Relaxed structures: TiNbAu

In TiNbAu, every Nb atom was replaced by Mo, Hf or Ta. Each began in the structure of TiNbAu, and the atoms and the lattice relaxed within its symmetry.

TiNbAu (P4/nmm), relaxed in LDA (VASP):
{"group": "P4/nmm", "origin": 2, "cell": {"a": 3.281, "c": 9.172}, "sites": [["Au", "2c", 0.25, 0.25, 0.0889], ["Nb", "2c", 0.25, 0.25, 0.4171], ["Ti", "2c", 0.25, 0.25, 0.7588]]}

TiNbAu (P4/nmm), relaxed in TM (VASP):
{"group": "P4/nmm", "origin": 2, "cell": {"a": 3.316, "c": 9.277}, "sites": [["Au", "2c", 0.25, 0.25, 0.0882], ["Nb", "2c", 0.25, 0.25, 0.4179], ["Ti", "2c", 0.25, 0.25, 0.7586]]}

TiNbAu (P4/nmm), relaxed in SCAN (VASP):
{"group": "P4/nmm", "origin": 2, "cell": {"a": 3.345, "c": 9.142}, "sites": [["Au", "2c", 0.25, 0.25, 0.0888], ["Nb", "2c", 0.25, 0.25, 0.4183], ["Ti", "2c", 0.25, 0.25, 0.7645]]}

TiNbAu (P4/nmm), relaxed in HSE06 (our DFT code):
{"group": "P4/nmm", "origin": 2, "cell": {"a": 3.331, "c": 9.261}, "sites": [["Au", "2c", 0.25, 0.25, 0.0903], ["Nb", "2c", 0.25, 0.25, 0.4204], ["Ti", "2c", 0.25, 0.25, 0.7576]]}

TiNbAu (P4/nmm), relaxed in HISS+SOC (our DFT code):
{"group": "P4/nmm", "origin": 2, "cell": {"a": 3.342, "c": 9.158}, "sites": [["Au", "2c", 0.25, 0.25, 0.0903], ["Nb", "2c", 0.25, 0.25, 0.4217], ["Ti", "2c", 0.25, 0.25, 0.7594]]}

TiNbAu (P4/nmm), relaxed in rev-vdW-DF2 (CP2K):
{"group": "P4/nmm", "origin": 2, "cell": {"a": 3.33, "c": 9.308}, "sites": [["Au", "2c", 0.25, 0.25, 0.0898], ["Nb", "2c", 0.25, 0.25, 0.4178], ["Ti", "2c", 0.25, 0.25, 0.7586]]}

TiMoAu (P4/nmm), relaxed in r2SCAN (our DFT code):
{"group": "P4/nmm", "origin": 2, "cell": {"a": 3.22, "c": 9.404}, "sites": [["Au", "2c", 0.25, 0.25, 0.0951], ["Mo", "2c", 0.25, 0.25, 0.4205], ["Ti", "2c", 0.25, 0.25, 0.7482]]}

TiMoAu (P4/nmm), relaxed in PBEsol (our DFT code):
{"group": "P4/nmm", "origin": 2, "cell": {"a": 3.197, "c": 9.322}, "sites": [["Au", "2c", 0.25, 0.25, 0.0945], ["Mo", "2c", 0.25, 0.25, 0.4201], ["Ti", "2c", 0.25, 0.25, 0.7481]]}

TiMoAu (P4/nmm), relaxed in LDA (VASP):
{"group": "P4/nmm", "origin": 2, "cell": {"a": 3.176, "c": 9.248}, "sites": [["Au", "2c", 0.25, 0.25, 0.0944], ["Mo", "2c", 0.25, 0.25, 0.4198], ["Ti", "2c", 0.25, 0.25, 0.7483]]}

TiMoAu (P4/nmm), relaxed in SCAN (VASP):
{"group": "P4/nmm", "origin": 2, "cell": {"a": 3.216, "c": 9.265}, "sites": [["Au", "2c", 0.25, 0.25, 0.0936], ["Mo", "2c", 0.25, 0.25, 0.4194], ["Ti", "2c", 0.25, 0.25, 0.7538]]}

TiMoAu (P4/nmm), relaxed in HSE06 (our DFT code):
{"group": "P4/nmm", "origin": 2, "cell": {"a": 3.21, "c": 9.372}, "sites": [["Au", "2c", 0.25, 0.25, 0.0948], ["Mo", "2c", 0.25, 0.25, 0.4209], ["Ti", "2c", 0.25, 0.25, 0.7479]]}

TiMoAu (P4/nmm), relaxed in HISS+SOC (our DFT code):
{"group": "P4/nmm", "origin": 2, "cell": {"a": 3.202, "c": 9.324}, "sites": [["Au", "2c", 0.25, 0.25, 0.0944], ["Mo", "2c", 0.25, 0.25, 0.4213], ["Ti", "2c", 0.25, 0.25, 0.7496]]}

TiHfAu (P4/nmm), relaxed in PBEsol (our DFT code):
{"group": "P4/nmm", "origin": 2, "cell": {"a": 3.267, "c": 10.221}, "sites": [["Au", "2c", 0.25, 0.25, 0.0832], ["Hf", "2c", 0.25, 0.25, 0.3968], ["Ti", "2c", 0.25, 0.25, 0.7816]]}

TiHfAu (P4/nmm), relaxed in LDA (VASP):
{"group": "P4/nmm", "origin": 2, "cell": {"a": 3.242, "c": 10.057}, "sites": [["Au", "2c", 0.25, 0.25, 0.0841], ["Hf", "2c", 0.25, 0.25, 0.3985], ["Ti", "2c", 0.25, 0.25, 0.7792]]}

TiHfAu (P4/nmm), relaxed in SCAN (VASP):
{"group": "P4/nmm", "origin": 2, "cell": {"a": 3.27, "c": 10.228}, "sites": [["Au", "2c", 0.25, 0.25, 0.0836], ["Hf", "2c", 0.25, 0.25, 0.3966], ["Ti", "2c", 0.25, 0.25, 0.7841]]}

TiHfAu (P4/nmm), relaxed in HSE06 (our DFT code):
{"group": "P4/nmm", "origin": 2, "cell": {"a": 3.261, "c": 10.662}, "sites": [["Au", "2c", 0.25, 0.25, 0.0813], ["Hf", "2c", 0.25, 0.25, 0.3897], ["Ti", "2c", 0.25, 0.25, 0.7864]]}

TiHfAu (P4/nmm), relaxed in HISS+SOC (our DFT code):
{"group": "P4/nmm", "origin": 2, "cell": {"a": 3.243, "c": 10.693}, "sites": [["Au", "2c", 0.25, 0.25, 0.0807], ["Hf", "2c", 0.25, 0.25, 0.3878], ["Ti", "2c", 0.25, 0.25, 0.7874]]}

TiTaAu (P4/nmm), relaxed in PBEsol (our DFT code):
{"group": "P4/nmm", "origin": 2, "cell": {"a": 3.315, "c": 9.179}, "sites": [["Au", "2c", 0.25, 0.25, 0.0896], ["Ta", "2c", 0.25, 0.25, 0.418], ["Ti", "2c", 0.25, 0.25, 0.7588]]}

TiTaAu (P4/nmm), relaxed in LDA (VASP):
{"group": "P4/nmm", "origin": 2, "cell": {"a": 3.287, "c": 9.121}, "sites": [["Au", "2c", 0.25, 0.25, 0.0894], ["Ta", "2c", 0.25, 0.25, 0.4176], ["Ti", "2c", 0.25, 0.25, 0.7586]]}

TiTaAu (P4/nmm), relaxed in TM (VASP):
{"group": "P4/nmm", "origin": 2, "cell": {"a": 3.327, "c": 9.221}, "sites": [["Au", "2c", 0.25, 0.25, 0.0883], ["Ta", "2c", 0.25, 0.25, 0.4179], ["Ti", "2c", 0.25, 0.25, 0.7593]]}

TiTaAu (P4/nmm), relaxed in SCAN (VASP):
{"group": "P4/nmm", "origin": 2, "cell": {"a": 3.339, "c": 9.064}, "sites": [["Au", "2c", 0.25, 0.25, 0.0899], ["Ta", "2c", 0.25, 0.25, 0.4199], ["Ti", "2c", 0.25, 0.25, 0.7628]]}

TiTaAu (P4/nmm), relaxed in HSE06 (our DFT code):
{"group": "P4/nmm", "origin": 2, "cell": {"a": 3.345, "c": 9.226}, "sites": [["Au", "2c", 0.25, 0.25, 0.0904], ["Ta", "2c", 0.25, 0.25, 0.4192], ["Ti", "2c", 0.25, 0.25, 0.759]]}

TiTaAu (P4/nmm), relaxed in HISS+SOC (our DFT code):
{"group": "P4/nmm", "origin": 2, "cell": {"a": 3.334, "c": 9.207}, "sites": [["Au", "2c", 0.25, 0.25, 0.0903], ["Ta", "2c", 0.25, 0.25, 0.419], ["Ti", "2c", 0.25, 0.25, 0.7608]]}

TiTaAu (P4/nmm), relaxed in rev-vdW-DF2 (CP2K):
{"group": "P4/nmm", "origin": 2, "cell": {"a": 3.34, "c": 9.237}, "sites": [["Au", "2c", 0.25, 0.25, 0.0904], ["Ta", "2c", 0.25, 0.25, 0.4182], ["Ti", "2c", 0.25, 0.25, 0.7587]]}

TiMoAu (P4/nmm), held on the lattice of TiNbAu, relaxed in r2SCAN (our DFT code):
{"group": "P4/nmm", "origin": 2, "cell": {"a": 3.334, "c": 9.305}, "sites": [["Au", "2c", 0.25, 0.25, 0.0943], ["Mo", "2c", 0.25, 0.25, 0.4204], ["Ti", "2c", 0.25, 0.25, 0.7511]]}

TiMoAu (P4/nmm), held on the lattice of TiNbAu, relaxed in PBEsol (our DFT code):
{"group": "P4/nmm", "origin": 2, "cell": {"a": 3.302, "c": 9.23}, "sites": [["Au", "2c", 0.25, 0.25, 0.0935], ["Mo", "2c", 0.25, 0.25, 0.42], ["Ti", "2c", 0.25, 0.25, 0.7509]]}

TiMoAu (P4/nmm), held on the lattice of TiNbAu, relaxed in LDA (VASP):
{"group": "P4/nmm", "origin": 2, "cell": {"a": 3.28, "c": 9.173}, "sites": [["Au", "2c", 0.25, 0.25, 0.0934], ["Mo", "2c", 0.25, 0.25, 0.4197], ["Ti", "2c", 0.25, 0.25, 0.7511]]}

TiMoAu (P4/nmm), held on the lattice of TiNbAu, relaxed in SCAN (VASP):
{"group": "P4/nmm", "origin": 2, "cell": {"a": 3.345, "c": 9.143}, "sites": [["Au", "2c", 0.25, 0.25, 0.0931], ["Mo", "2c", 0.25, 0.25, 0.4204], ["Ti", "2c", 0.25, 0.25, 0.7566]]}

TiMoAu (P4/nmm), held on the lattice of TiNbAu, relaxed in HSE06 (our DFT code):
{"group": "P4/nmm", "origin": 2, "cell": {"a": 3.334, "c": 9.246}, "sites": [["Au", "2c", 0.25, 0.25, 0.0935], ["Mo", "2c", 0.25, 0.25, 0.4206], ["Ti", "2c", 0.25, 0.25, 0.7507]]}

TiMoAu (P4/nmm), held on the lattice of TiNbAu, relaxed in HISS+SOC (our DFT code):
{"group": "P4/nmm", "origin": 2, "cell": {"a": 3.343, "c": 9.153}, "sites": [["Au", "2c", 0.25, 0.25, 0.0925], ["Mo", "2c", 0.25, 0.25, 0.4211], ["Ti", "2c", 0.25, 0.25, 0.7532]]}
